Relaxed structures: amorphous SiO2/HfO2 with an oxide layer of 50% Na and 50% V

Each slab has the added oxide between SiO2 below and HfO2 above. Learned potentials melted, quenched and relaxed it. DFT then relaxed only its middle, for up to 12 steps.

A slab (Hf24Na4O108Si24V4), relaxed in r2SCAN:
164
Lattice="10.5 0 0 0 10.5 0 0 0 29" pbc="T T F"
O 8.869 8.301 5.198
O 10.175 5.834 5.319
O 6.502 7.397 5.445
O 6.655 10.052 5.448
O 0.759 0.532 5.455
O 0.396 3.266 5.501
O 6.299 2.237 5.584
O 8.28 4 5.599
O 0.887 8.255 5.76
Si 7.415 8.677 5.842
Si 10.03 7.358 5.886
Si 9.808 4.388 5.994
O 5.803 4.938 5.997
Si 6.811 3.659 6.191
Si 0.844 1.93 6.306
Si 6.358 0.833 6.429
Si 0.954 9.727 6.441
Si 6.037 6.415 6.64
O 2.39 1.992 6.869
O 4.859 0.7 7.145
O 2.43 9.941 7.109
O 7.738 0.859 7.328
O 4.779 7.23 7.282
O 9.678 7.114 7.449
O 10.222 1.77 7.506
O 7.6 8.695 7.485
O 10.159 9.803 7.463
Si 3.263 0.778 7.579
O 9.866 4.404 7.608
O 6.827 3.411 7.787
O 7.197 6.24 7.799
Si 9.21 0.554 7.975
Si 8.287 7.394 8.217
O 2.878 5.903 8.35
O 4.265 3.652 8.606
Si 3.914 7.117 8.625
O 1.606 3.724 8.802
Si 5.82 3.401 9.027
Si 0.081 4.226 9.06
Si 2.971 4.475 9.1
O 3.144 0.909 9.185
O 3.063 8.368 9.187
O 8.913 0.378 9.543
O 5.904 1.955 9.71
O 0.102 5.695 9.71
O 8.625 7.42 9.785
O 4.859 6.73 9.912
O 6.299 4.488 10.123
O 10.054 3.226 10.222
O 0.728 8.065 10.426
Si 10.057 6.968 10.523
Si 2.284 8.389 10.631
O 3.191 4.799 10.693
Si 2.852 0.849 10.78
Si 8.611 0.218 11.155
O 1.659 1.857 11.182
Si 4.03 6.094 11.197
O 2.408 9.859 11.238
Si 5.789 1.602 11.284
Na 7.081 8.035 11.419
O 6.995 0.561 11.53
O 4.278 1.072 11.549
Si 0.167 2.463 11.559
O 3.027 7.299 11.633
Si 6.297 4.466 11.745
O 8.836 9.3 11.768
O 9.569 1.313 11.872
O 9.762 6.551 12.029
O 5.948 2.953 12.194
O 7.731 4.911 12.247
O 5.176 5.595 12.235
O 0.251 3.311 12.914
Si 8.619 6.02 13.056
O 7.708 7.225 13.555
Na 8.879 9.233 13.995
O 9.333 5.262 14.276
Na 5.784 7.849 14.471
Hf 10.025 3.453 14.822
O 3.85 6.891 15.006
O 8.503 2.178 15.067
O 0.984 2.048 15.49
Na 8.344 6.522 15.826
O 7.376 8.644 16.016
O 2.656 10.357 16.22
O 6.084 5.773 16.269
V 4.347 6.008 16.269
V 1.221 0.659 16.405
O 10.324 10.116 16.456
V 7.689 2.007 16.607
O 3.425 4.61 16.552
O 9.793 4.201 16.657
O 6.799 0.594 16.772
O 4.922 9.275 16.833
O 6.83 3.344 17.03
V 6.547 9.213 17.303
O 4.323 1.618 18.039
O 8.839 1.675 17.97
O 4.141 6.627 17.952
O 8.628 6.372 18.07
O 1.296 0.826 18.192
O 1.409 3.613 18.223
Hf 6.64 5.302 18.224
Hf 3.619 10.312 18.227
O 1.274 6.13 18.332
O 6.446 7.609 18.308
Hf 10.124 4.832 18.497
Hf 9.788 10.331 18.456
Hf 2.981 4.868 18.584
O 7.999 9.469 18.664
O 5.087 4.274 18.969
O 8.042 4.186 19.119
O 2.753 8.693 19.209
O 5.154 9.566 19.342
O 10.261 8.668 19.408
Hf 8.342 7.578 19.611
Hf 4.763 7.681 19.676
Hf 1.411 2.315 19.763
Hf 4.742 2.403 19.766
Hf 1.329 7.45 19.811
Hf 8.426 2.427 19.872
O 10.224 3.468 20.048
O 3.002 3.526 20.136
O 10.011 0.932 20.192
O 3.092 0.965 20.212
O 6.596 1.594 20.186
O 6.581 6.387 20.237
O 3.099 6.301 20.267
O 9.994 6.296 20.271
O 1.312 2.242 21.898
O 4.815 2.237 21.897
O 8.32 2.241 21.901
O 1.315 7.493 21.91
O 4.817 7.488 21.906
O 8.323 7.49 21.905
O 1.319 4.965 22.105
O 4.815 4.961 22.095
O 8.32 4.964 22.1
O 1.319 10.212 22.097
O 4.82 10.21 22.091
O 8.324 10.213 22.095
Hf 3.07 0.827 22.377
Hf 6.571 0.828 22.38
Hf 10.071 0.832 22.383
Hf 3.068 6.079 22.393
Hf 6.568 6.078 22.386
Hf 10.069 6.082 22.394
Hf 1.317 3.49 23.488
Hf 4.816 3.49 23.483
Hf 8.318 3.492 23.487
Hf 1.32 8.746 23.492
Hf 4.821 8.744 23.487
Hf 8.322 8.744 23.488
O 3.065 2.197 23.848
O 6.567 2.197 23.853
O 10.067 2.199 23.858
O 3.069 4.638 23.92
O 6.564 4.639 23.91
O 10.067 4.641 23.92
O 6.573 7.448 23.858
O 3.07 7.451 23.864
O 10.069 7.452 23.867
O 3.073 9.893 23.911
O 6.571 9.89 23.909
O 10.071 9.895 23.915

A slab (Hf24Na4O108Si24V4), relaxed in r2SCAN:
164
Lattice="10.5 0 0 0 10.5 0 0 0 29" pbc="T T F"
O 4.819 0.511 5.199
O 2.461 5.691 5.363
O 5.513 8.206 5.351
O 10.147 10.12 5.439
O 2.208 0.648 5.527
O 5.112 5.533 5.54
O 7.657 6.452 5.505
O 1.726 8.403 5.466
O 7.354 10.024 5.467
O 3.628 3.132 5.553
O 10.402 6.494 5.733
Si 5.764 9.775 5.795
Si 3.611 1.467 5.876
Si 6.106 6.777 5.943
Si 1.202 9.896 5.946
Si 3.704 4.766 5.966
Si 1.471 6.856 6.001
Si 8.765 9.824 6.284
Si 8.962 6.721 6.475
O 8.879 8.307 6.88
O 5.441 9.821 7.402
O 8.666 0.412 7.474
O 3.866 1.414 7.476
O 6.324 6.992 7.549
O 8.414 3.063 7.621
O 3.632 4.993 7.587
O 1.766 6.825 7.61
O 1.096 9.805 7.55
O 8.94 5.704 7.755
Si 5.03 0.634 8.293
O 6.371 1.542 8.343
Si 7.987 1.631 8.271
Si 3.048 6.274 8.431
Si 8.961 4.293 8.551
O 4.09 7.516 8.63
O 0.861 1.456 8.856
O 0.04 3.918 8.912
Si 5.657 7.356 8.964
Si 0.871 10.353 9.045
Si 0.968 2.801 9.748
O 4.421 0.784 9.778
O 8.547 1.557 9.77
O 7.904 4.349 9.812
O 2.578 5.638 9.838
O 6.31 8.604 9.781
O 10.016 9.8 9.787
O 5.659 6.111 10.004
O 2.04 9.903 10.076
O 2.604 2.85 10.166
O 5.421 3.191 10.416
Si 4.097 2.206 10.567
Si 6.874 3.771 10.97
O 0.061 2.61 11.089
Si 9.071 1.967 11.246
Si 2.511 6.059 11.399
O 2.365 7.643 11.37
Si 6.658 8.787 11.383
Si 9.637 9.682 11.373
O 8.28 8.804 11.538
Si 2.037 9.185 11.539
Si 5.508 6.095 11.628
O 7.817 2.778 11.856
O 5.904 10.091 11.956
O 9.264 0.603 12.093
O 4.167 1.682 12.104
O 6.481 4.899 12.07
O 3.981 5.801 12.111
O 0.504 9.232 12.128
O 1.298 5.379 12.199
O 6.05 7.511 12.186
O 3.235 9.79 12.425
Si 4.563 0.194 12.682
O 2.676 3.467 13.397
O 10.319 3.261 13.645
V 1.14 4.211 13.618
O 4.83 0.486 14.222
Na 9.769 0.915 14.648
Na 3.428 5.967 14.727
Hf 3.679 2.473 14.892
O 1.68 10.199 15.007
O 1.23 5.082 15.106
O 5.646 2.622 15.476
O 1.768 2.389 15.595
O 7.614 10.425 15.662
O 6.067 5.301 15.754
O 4.552 7.485 15.823
Hf 5.731 0.629 16.198
O 3.685 4.076 16.169
O 7.453 7.526 16.189
V 1.819 0.566 16.341
Na 8.782 5.143 16.291
O 3.675 1.057 16.394
O 9.685 8.855 16.414
V 5.849 6.801 16.505
V 8.144 9.095 16.676
O 0.07 0.982 16.753
Hf 1.692 4.084 16.962
Hf 5.565 3.769 17.179
O 5.553 9.577 17.395
O 6.369 1.853 17.751
O 10.472 4.696 17.778
O 1.965 10.041 17.808
O 7.41 4.332 18.009
O 1.829 2.41 18.239
O 2.31 5.605 18.16
O 5.7 6.278 18.203
O 7.856 9.257 18.439
Hf 0.199 1.12 18.708
O 4.461 3.422 18.89
O 9.141 2.148 19.183
Hf 5.58 9.525 19.343
O 10.232 9.781 19.327
Hf 0.754 5.688 19.352
Hf 7.326 5.798 19.447
O 9.187 6.678 19.394
Hf 7.288 2.358 19.506
O 4.038 8.308 19.542
O 4.034 0.435 19.623
Hf 2.388 9.341 19.66
Hf 3.124 2.253 19.776
Na 3.913 6.014 19.761
Hf 8.904 8.612 20.02
O 1.283 7.621 20.171
O 6.812 7.756 20.21
O 6.71 0.567 20.252
O 1.567 0.751 20.27
O 1.456 4.088 20.282
O 6.738 4.137 20.351
O 2.755 2.356 21.87
O 8.008 2.356 21.888
O 2.751 5.854 21.869
O 8.003 5.859 21.887
O 2.757 9.369 21.871
O 8.012 9.366 21.888
O 0.226 2.356 22.074
O 5.482 2.358 22.08
O 0.223 5.855 22.071
O 5.477 5.86 22.074
O 0.229 9.358 22.076
O 5.483 9.361 22.079
Hf 1.343 0.608 22.356
Hf 6.597 0.609 22.373
Hf 1.339 4.106 22.354
Hf 6.593 4.109 22.37
Hf 1.338 7.607 22.352
Hf 6.593 7.609 22.371
Hf 4.003 2.357 23.461
Hf 9.26 2.353 23.471
Hf 4.001 5.857 23.458
Hf 9.257 5.854 23.47
Hf 4.005 9.361 23.459
Hf 9.262 9.356 23.471
O 2.712 0.613 23.832
O 7.966 0.608 23.849
O 2.708 4.109 23.827
O 7.962 4.107 23.844
O 2.709 7.61 23.822
O 7.963 7.609 23.844
O 5.152 0.608 23.893
O 10.409 0.605 23.891
O 5.148 4.111 23.888
O 10.405 4.105 23.889
O 5.148 7.608 23.89
O 10.405 7.602 23.886

A slab (Hf24Na4O108Si24V4), relaxed in r2SCAN:
164
Lattice="10.5 0 0 0 10.5 0 0 0 29" pbc="T T F"
O 3.666 2.724 5.246
O 3.032 5.545 5.17
O 1.016 7.548 5.204
O 10.329 9.98 5.395
O 8.821 7.913 5.471
O 4.324 0.111 5.631
O 6.169 8.656 5.595
O 1.853 0.997 5.777
O 6.963 6.157 5.834
O 3.54 8.05 5.832
O 9.912 2.078 5.891
Si 3.625 4.202 5.936
Si 2.386 6.914 5.851
Si 10.304 8.427 5.873
Si 3.38 1.358 6.098
Si 7.364 7.682 6.138
Si 0.332 0.782 6.213
Si 4.714 9.126 6.176
O 7.902 3.769 6.323
O 5.187 4.408 6.303
O 10.488 4.592 6.615
Si 6.7 4.818 6.68
Si 9.413 3.357 6.758
O 2.556 3.998 7.159
O 1.871 6.428 7.335
O 10.494 8.426 7.503
Si 1.29 4.928 7.571
O 3.558 1.579 7.705
O 7.48 7.823 7.737
O 0.295 0.471 7.817
O 4.841 9.188 7.777
O 9.469 2.91 8.319
O 6.757 5.049 8.292
Si 10.331 9.633 8.592
O 4.723 3.605 8.919
Si 4.345 2.04 9.036
O 0.797 4.639 9.083
O 8.793 9.651 9.07
O 5.521 0.901 9.162
Si 7.777 8.388 9.235
Si 5.18 9.801 9.215
Si 5.727 4.726 9.486
Si 10.255 3.495 9.6
O 6.427 9.009 9.85
O 0.73 9.492 9.927
O 5.026 6.059 10.083
O 3.881 9.516 10.135
O 8.411 7.338 10.319
O 3.532 1.92 10.431
O 0.605 2.384 10.426
O 9.13 4.062 10.604
O 6.44 3.929 10.689
Si 0.671 9.495 11.54
Si 4.316 6.269 11.578
O 2.855 5.778 11.685
Si 3.714 9.274 11.724
Si 8.811 7.371 11.93
Si 3.755 1.781 12.025
Si 0.717 2.054 12.009
O 4.497 7.88 12.085
O 10.22 8.283 12.066
O 2.138 9.071 12.096
O 0.262 0.466 12.159
Si 9.048 4.22 12.21
Si 6.065 3.952 12.254
O 4.146 0.221 12.411
O 9.364 5.831 12.417
O 2.248 2.143 12.605
O 4.982 2.742 12.574
O 5.385 5.402 12.58
Na 1.2 6.518 12.719
O 10.21 3.149 12.765
O 7.59 3.831 12.889
O 7.753 7.974 12.902
Na 5.929 7.163 13.926
Na 8.435 9.043 14.73
O 4.693 9.134 14.802
O 7.001 0.786 15.441
O 7.507 6.735 15.522
O 4.043 6.711 15.677
V 5.454 10.372 15.706
O 4.305 0.892 16.167
V 4.144 8.081 16.483
V 7.361 2.15 16.642
O 6.321 3.45 16.671
Na 2.07 0.817 16.837
O 8.966 2.648 16.826
O 2.654 8.838 16.77
V 8.333 6.795 16.915
O 9.226 8.315 16.93
O 5.794 9.127 16.942
O 9.303 5.438 17.256
O 6.982 1.584 18.208
O 7.243 7.016 18.32
O 4.266 7.553 18.346
O 0.949 2.404 18.436
Hf 9.709 3.763 18.526
O 4.092 2.292 18.613
O 0.805 10.194 18.577
O 4.208 4.804 18.665
O 0.946 4.896 18.674
O 0.835 7.66 18.691
Hf 5.826 3.491 18.858
O 7.706 4.29 18.935
Hf 9.692 8.881 18.865
O 7.789 9.745 18.859
O 4.247 10.019 18.857
Hf 2.501 8.827 18.973
Hf 5.977 8.804 19.028
Hf 2.524 3.573 19.105
O 9.334 2.104 19.836
Hf 7.716 0.872 20.145
Hf 0.693 1.061 20.104
Hf 7.713 5.979 20.128
Hf 4.273 6.203 20.148
O 9.326 7.341 20.135
Hf 4.22 0.995 20.204
Hf 0.738 6.253 20.151
O 6.006 2.131 20.391
O 5.973 7.348 20.417
O 2.609 7.38 20.391
O 2.434 2.156 20.536
O 9.582 4.861 20.523
O 5.907 4.825 20.592
O 2.399 10.129 20.601
O 5.991 10.114 20.646
O 9.578 10.17 20.611
O 2.514 4.881 20.669
O 0.731 0.764 22.282
O 4.238 0.766 22.277
O 7.741 0.76 22.286
O 0.727 6.011 22.282
O 4.236 6.011 22.278
O 7.732 6.01 22.282
O 0.731 3.486 22.471
O 4.234 3.489 22.471
O 7.731 3.482 22.471
O 0.735 8.739 22.473
O 4.239 8.741 22.462
O 7.741 8.736 22.473
Hf 2.482 4.607 22.764
Hf 5.985 4.607 22.765
Hf 9.48 4.606 22.764
Hf 2.488 9.858 22.76
Hf 5.992 9.858 22.76
Hf 9.488 9.859 22.771
Hf 0.733 2.022 23.863
Hf 4.235 2.023 23.86
Hf 7.733 2.022 23.866
Hf 0.732 7.273 23.862
Hf 4.235 7.276 23.855
Hf 7.734 7.271 23.864
O 2.49 0.734 24.227
O 5.986 0.735 24.229
O 9.488 0.733 24.243
O 2.483 5.986 24.228
O 5.985 5.985 24.234
O 9.482 5.982 24.234
O 2.482 3.175 24.291
O 5.983 3.176 24.295
O 9.482 3.174 24.291
O 2.488 8.425 24.285
O 5.983 8.426 24.285
O 9.485 8.424 24.298

A slab (Hf24Na4O108Si24V4), relaxed in r2SCAN:
164
Lattice="10.5 0 0 0 10.5 0 0 0 29" pbc="T T F"
O 9.397 2.346 5.175
O 0.727 4.237 5.209
O 8.346 4.826 5.182
O 1.41 1.772 5.645
Si 9.644 3.925 5.577
O 10.32 10.194 5.666
O 6.551 6.678 5.789
O 3.377 3.662 5.853
Si 10.37 1.303 5.961
Si 1.814 3.294 6.055
O 2.364 9.515 6.17
Si 7.235 5.285 6.299
O 6.019 4.172 6.444
O 4.699 8.564 6.394
Si 0.819 9.331 6.621
O 4.219 6.012 6.714
Si 4.443 4.417 6.837
Si 5.361 7.169 6.781
O 0.429 7.787 6.949
O 9.6 4.135 7.164
Si 3.451 9.07 7.298
O 9.992 1.498 7.543
O 1.483 3.366 7.653
O 7.773 5.666 7.808
O 2.749 7.837 8.136
O 0.869 9.965 8.121
Si 0.24 4.218 8.283
Si 1.226 7.245 8.298
O 5.928 7.349 8.309
O 4.053 10.207 8.301
O 4.112 3.984 8.361
O 0.948 5.666 8.394
Si 10.428 0.563 8.796
Si 7.291 6.75 8.921
O 8.85 0.139 9.121
O 8.2 8.076 9.207
O 6.377 10.099 9.52
O 9.915 4.061 9.644
Si 4.835 0.021 9.688
O 0.752 1.734 9.66
Si 4.169 3.177 9.722
O 4.594 1.625 9.801
Si 7.88 9.581 9.791
O 0.962 7.607 9.879
O 2.649 3.427 10.271
O 7.069 6.023 10.339
O 0.26 10.095 10.542
O 5.183 4.028 10.614
Si 1.517 2.436 10.87
Na 1.996 5.588 10.983
O 4.332 9.733 11.036
Si 0.784 8.72 11.054
Si 9.489 3.617 11.163
O 8.531 2.409 11.438
O 8.061 9.462 11.442
O 0.51 3.349 11.768
O 2.311 1.517 11.918
O 8.919 4.964 11.898
Si 7.495 5.71 11.864
O 2.11 8.86 12.011
Na 9.608 0.674 12.128
O 10.189 8.003 12.075
Si 4.864 4.305 12.183
Si 3.553 9.464 12.449
O 3.63 5.225 12.456
Si 8.675 8.371 12.483
O 4.692 2.738 12.747
O 6.348 4.868 12.665
O 7.699 7.109 12.652
Si 3.371 1.843 13.125
Na 7.194 2.665 13.172
O 3.796 0.293 13.377
O 4.037 8.348 13.574
O 8.746 9.095 13.948
O 2.653 2.579 14.35
Na 3.096 6.017 14.39
O 6.149 8.942 14.944
Si 4.574 8.515 15.125
O 6.269 2.749 15.176
O 8.946 3.319 15.151
V 7.784 8.829 15.432
O 4.412 7.097 15.858
O 3.893 9.655 16.041
O 0.604 2.039 16.134
O 4.082 4.421 16.122
O 7.972 7.391 16.239
Hf 2.434 3.03 16.269
O 0.853 4.58 16.288
V 9.929 3.275 16.419
O 8.084 10.152 16.435
V 5.611 3.304 16.509
O 4.183 2.014 16.812
O 6.439 4.851 16.989
Hf 4.389 5.915 17.563
Hf 3.942 0.152 17.714
O 9.405 4.624 17.829
O 9.152 2.18 17.85
O 6.423 2.291 17.883
O 2.553 6.739 18.033
O 2.023 9.508 18.04
O 2.437 4.12 18.119
Hf 7.791 6.036 18.123
O 9.675 7.085 18.14
O 5.897 10.181 18.109
Hf 7.733 0.603 18.23
O 2.202 1.412 18.189
O 5.984 7.158 18.162
Hf 0.78 5.561 18.264
O 9.857 10.156 18.335
V 0.899 0.113 18.87
O 4.796 4.581 19.093
O 4.046 9.55 19.526
Hf 2.371 2.87 19.628
Hf 9.271 3.262 19.562
O 7.629 4.423 19.593
Hf 2.553 8.118 19.613
Hf 9.491 8.373 19.647
Hf 5.886 8.558 19.578
O 7.777 9.541 19.597
Hf 5.961 3.169 19.663
O 0.598 4.209 19.762
O 0.655 1.645 20.045
O 4.224 1.969 20.043
O 0.791 6.972 20.049
O 7.843 7.066 19.992
O 7.772 1.778 20.061
O 4.249 7.122 20.129
O 0.872 9.543 20.211
O 2.487 2.932 21.722
O 5.987 2.933 21.723
O 9.481 2.936 21.724
O 2.486 8.183 21.734
O 5.987 8.185 21.735
O 9.479 8.187 21.736
O 2.488 0.405 21.919
O 5.989 0.405 21.922
O 9.488 0.407 21.922
O 2.489 5.658 21.926
O 5.99 5.659 21.927
O 9.489 5.66 21.93
Hf 0.738 1.521 22.205
Hf 4.24 1.52 22.205
Hf 7.738 1.523 22.208
Hf 0.738 6.773 22.219
Hf 4.24 6.772 22.219
Hf 7.738 6.776 22.222
Hf 2.489 4.183 23.308
Hf 5.99 4.182 23.31
Hf 9.489 4.184 23.311
Hf 2.488 9.438 23.314
Hf 5.989 9.438 23.317
Hf 9.487 9.44 23.318
O 0.739 0.085 23.736
O 4.237 0.085 23.737
O 7.739 0.087 23.739
O 0.738 2.89 23.676
O 4.238 2.889 23.677
O 7.737 2.89 23.683
O 0.742 5.33 23.742
O 4.239 5.329 23.741
O 7.74 5.331 23.743
O 0.736 8.144 23.689
O 4.237 8.143 23.691
O 7.736 8.144 23.697

A slab (Hf24Na4O108Si24V4), relaxed in r2SCAN:
164
Lattice="10.5 0 0 0 10.5 0 0 0 29" pbc="T T F"
O 6.332 1.3 5.238
O 9.19 0.723 5.259
O 3.861 0.31 5.402
O 1.359 10.039 5.485
O 3.289 8.157 5.665
O 3.444 5.372 5.818
Si 7.74 1.018 6.012
Si 2.856 9.693 6.047
Si 10.483 0.13 6.13
Si 4.929 1.329 6.092
O 4.402 2.863 6.172
Si 3.821 6.833 6.444
O 5.456 6.79 6.461
O 7.414 4.981 6.731
O 1.947 3.514 6.817
Si 3.469 4.04 6.767
O 8.003 7.577 6.827
O 7.447 10.14 6.794
O 0.426 1.409 7
O 7.867 2.301 6.999
O 9.841 3.925 6.965
O 9.927 9.384 7.003
Si 6.879 6.454 7.156
Si 0.567 2.962 7.391
Si 8.284 3.799 7.427
Si 8.409 9.022 7.432
O 5.157 0.792 7.625
O 3.045 9.826 7.678
O 3.082 6.84 7.922
O 3.98 4.497 8.272
O 5.314 8.679 8.446
Si 4.472 10.071 8.451
O 6.716 6.516 8.775
O 0.556 2.949 9.009
O 8.104 3.951 9.019
O 8.279 9.181 9.024
Si 3.448 5.804 9.114
Si 5.744 7.539 9.546
O 3.964 0.084 9.914
O 4.509 6.624 10.069
O 2.35 5.286 10.188
O 1.272 0.75 10.336
Si 0.574 2.19 10.418
Si 8.162 8.647 10.545
Si 8.449 3.624 10.552
O 9.247 7.468 10.774
O 6.611 8.14 10.763
O 2.225 8.742 10.787
Si 2.56 10.257 10.784
O 9.469 2.353 10.873
O 4.143 3.64 11.124
O 6.978 3.425 11.197
O 9.226 4.862 11.243
O 1.466 3.104 11.436
Si 2.636 4.206 11.392
O 8.34 9.798 11.675
Si 5.557 3.647 11.939
Si 9.512 6.317 11.877
Na 3.139 7.323 12.082
O 2.91 0.297 12.342
O 0.491 6.365 12.535
O 5.556 5.154 12.621
O 2.564 4.954 12.837
O 5.443 2.352 12.899
O 8.468 6.52 13.08
Si 7.724 10.034 13.153
O 6.076 10.187 13.241
Na 9.628 2.704 13.485
O 0.557 0.958 13.635
O 7.885 1.128 13.64
Si 1.306 5.567 13.72
Si 6.2 1.255 13.805
V 2.092 0.491 13.875
O 8.262 8.908 14.18
V 6.017 5.345 14.342
O 6.866 4.01 14.454
O 0.415 4.493 14.525
Si 8.418 7.308 14.51
O 2.012 6.603 14.77
O 1.984 9.539 14.85
O 2.789 1.776 14.858
O 6.945 6.742 14.989
O 4.49 5.21 15.194
O 5.675 1.411 15.291
O 9.767 6.996 15.369
Hf 1.087 8.116 16.076
Hf 4.17 2.508 16.162
O 10.156 9.634 16.167
Na 0.827 1.085 16.31
O 8.241 4.57 16.413
Hf 10.203 4.802 16.515
Hf 3.185 5.84 16.662
Na 5.877 10.038 16.657
O 5.693 3.725 16.893
O 0.38 3.065 17.046
O 2.992 7.889 16.961
O 1.155 6.121 17.175
O 7.976 0.129 17.424
O 4.007 1.137 17.431
O 3.159 3.903 17.404
O 8.335 7.972 17.44
V 7.148 4.036 17.63
V 9.167 9.414 17.57
O 5.719 8.078 17.748
O 0.451 8.471 18.144
O 7.602 2.553 18.233
O 3.955 6.014 18.53
O 0.778 0.905 18.576
O 9.892 4.828 18.589
O 6.886 5.332 18.76
Hf 4.03 8.072 18.811
Hf 7.19 7.223 19.042
Hf 0.49 2.959 19.059
O 2.989 9.864 19.309
O 5.939 0.181 19.402
Hf 7.816 0.902 19.379
Hf 4.172 1.039 19.411
Hf 0.437 6.407 19.377
O 9.233 9.909 19.418
Hf 3.61 4.263 19.551
Hf 0.922 9.811 19.624
O 1.677 4.738 19.68
O 5.122 2.842 19.778
O 2.454 2.424 19.875
O 9.161 7.272 19.928
O 9.323 2.261 19.991
O 2.038 7.637 19.958
O 5.577 7.662 20.086
O 0.432 0.982 21.576
O 3.928 0.982 21.578
O 7.431 0.982 21.577
O 0.432 6.232 21.581
O 3.929 6.231 21.581
O 7.428 6.234 21.581
O 0.429 3.503 21.769
O 3.93 3.504 21.774
O 7.43 3.504 21.772
O 0.429 8.753 21.772
O 3.933 8.756 21.77
O 7.429 8.754 21.775
Hf 2.179 2.386 22.062
Hf 5.679 2.387 22.062
Hf 9.18 2.386 22.061
Hf 2.181 7.636 22.065
Hf 5.678 7.635 22.067
Hf 9.18 7.636 22.066
Hf 0.43 4.969 23.16
Hf 3.929 4.97 23.163
Hf 7.43 4.97 23.161
Hf 0.43 10.221 23.158
Hf 3.931 10.221 23.159
Hf 7.43 10.219 23.16
O 2.178 1.01 23.534
O 5.681 1.004 23.529
O 9.18 1.006 23.53
O 2.179 6.26 23.537
O 5.677 6.255 23.537
O 9.18 6.257 23.535
O 2.177 3.818 23.588
O 5.681 3.815 23.591
O 9.18 3.816 23.589
O 2.181 9.07 23.587
O 5.679 9.064 23.596
O 9.181 9.066 23.592

A slab (Hf24Na4O108Si24V4), relaxed in r2SCAN:
164
Lattice="10.5 0 0 0 10.5 0 0 0 29" pbc="T T F"
O 3.067 4.83 5.182
O 5.625 4.54 5.302
O 4.667 7.1 5.25
O 2.52 8.545 5.377
O 5.421 1.825 5.563
O 1.335 2.779 5.592
O 0.708 10.421 5.634
Si 4.436 5.567 5.696
O 0.04 7.7 5.712
O 4.965 9.688 5.695
O 9.241 5.176 5.822
Si 4.02 8.399 5.986
O 3.071 0.876 6.083
O 7.597 3.036 6.061
Si 1.106 8.886 6.094
Si 1.522 1.25 6.197
Si 5.995 3.208 6.167
Si 2.011 4.146 6.224
Si 4.64 0.647 6.328
Si 10.241 6.297 6.49
O 1.077 5.396 6.678
Si 8.636 4.002 6.792
O 4.352 5.691 7.317
O 9.753 3.099 7.533
O 2.792 3.655 7.577
O 3.855 8.33 7.616
O 1.115 1.322 7.742
O 5.402 3.393 7.691
O 1.316 8.785 7.721
O 5.012 0.699 7.913
O 7.817 4.798 7.948
O 9.558 6.74 7.909
Si 4.153 4.334 8.176
Si 10.461 2.067 8.551
Si 2.661 8.774 8.638
Si 8.626 5.834 8.878
O 9.498 0.904 9.14
O 2.914 10.272 9.183
Na 5.43 7.399 9.326
Si 4.383 0.45 9.367
O 3.953 4.73 9.69
O 9.658 4.975 9.749
O 0.466 2.918 9.825
O 2.768 7.706 9.832
O 7.572 6.46 9.984
O 4.403 1.857 10.13
O 5.181 9.818 10.253
Si 9.427 0.768 10.753
Si 9.929 3.799 10.871
O 8.085 10.429 11.046
Si 4.127 4.897 11.304
O 9.246 2.28 11.4
O 5.66 5.403 11.368
O 0.176 10.447 11.431
Si 7.263 5.691 11.483
Si 2.653 7.589 11.472
Si 4.756 2.129 11.72
O 8.215 4.408 11.725
O 3.113 6.066 11.805
O 1.135 7.98 11.853
Si 4.921 9.73 11.899
O 6.275 2.43 12.021
O 0.401 4.469 11.99
O 3.888 3.485 12.052
O 3.775 8.591 12.114
O 4.352 0.675 12.393
Si 0.217 9.191 12.498
O 6.337 9.303 12.524
Si 7.868 9.881 12.578
O 7.336 6.715 12.719
O 9.146 8.849 12.794
Hf 7.868 2.598 13.263
O 8.01 0.635 13.564
Si 0.249 4.492 13.611
O 1.038 9.553 13.843
O 9.637 3.335 13.938
O 10.468 5.917 14.311
O 1.466 3.775 14.421
V 6.709 6.777 14.416
O 5.318 5.815 14.802
O 7.037 3.184 14.902
O 6.537 8.28 14.939
O 2.987 0.642 15.18
V 2.133 9.648 15.229
O 7.792 5.934 15.469
O 3.147 8.341 15.512
O 10.249 1.159 15.593
V 0.392 2.761 15.631
Na 2.766 4.867 16.021
O 9.37 8.447 15.977
O 5.43 0.818 16.135
Hf 6.152 4.439 16.086
Hf 9.778 6.566 16.138
O 4.479 3.278 16.188
V 4.059 1.581 16.359
O 9.919 3.733 16.493
O 1.842 2.686 16.664
O 1.313 9.501 16.694
Na 6.194 9.277 16.875
Hf 9.639 10.172 16.959
O 1.004 6.606 17.353
O 7.912 0.303 17.723
Hf 2.723 7.919 17.654
O 3.731 6.224 17.792
O 6.623 4.858 17.924
O 9.072 5.947 17.878
O 3.555 1.125 17.978
O 4.34 9.005 18.131
O 0.358 0.954 18.228
Na 8.956 2.568 18.543
Hf 1.832 2.443 18.666
O 9.704 9.078 18.73
O 7.126 8.21 18.917
O 0.428 3.807 19.04
O 3.395 3.551 19.124
Hf 0.263 5.725 19.189
Hf 7.423 6.298 19.183
O 2.114 8.967 19.334
Hf 3.881 5.338 19.594
Hf 7.592 10.043 19.578
Hf 3.878 10.271 19.553
Hf 0.463 10.153 19.757
O 5.754 0.396 19.977
O 2.109 6.184 20.058
O 9.147 0.719 20.229
O 2.182 0.981 20.157
O 5.642 6.127 20.174
O 9.156 6.27 20.244
O 0.421 4.879 21.816
O 3.918 4.877 21.817
O 7.418 4.878 21.815
O 0.42 10.129 21.814
O 3.918 10.128 21.815
O 7.42 10.128 21.813
O 0.421 2.156 22.009
O 3.92 2.155 22.01
O 7.419 2.155 22.008
O 0.421 7.406 22.009
O 3.92 7.404 22.012
O 7.421 7.405 22.008
Hf 2.17 1.042 22.299
Hf 5.669 1.042 22.298
Hf 9.17 1.043 22.297
Hf 2.169 6.292 22.301
Hf 5.67 6.291 22.3
Hf 9.171 6.292 22.3
Hf 0.421 3.627 23.398
Hf 3.92 3.627 23.4
Hf 7.42 3.627 23.399
Hf 0.42 8.879 23.399
Hf 3.921 8.878 23.4
Hf 7.421 8.878 23.396
O 2.171 2.48 23.823
O 5.67 2.482 23.823
O 9.169 2.48 23.822
O 2.167 4.922 23.776
O 5.67 4.923 23.775
O 9.17 4.921 23.772
O 2.17 7.731 23.825
O 5.672 7.733 23.822
O 9.17 7.731 23.824
O 2.168 10.173 23.773
O 5.671 10.173 23.772
O 9.168 10.172 23.77
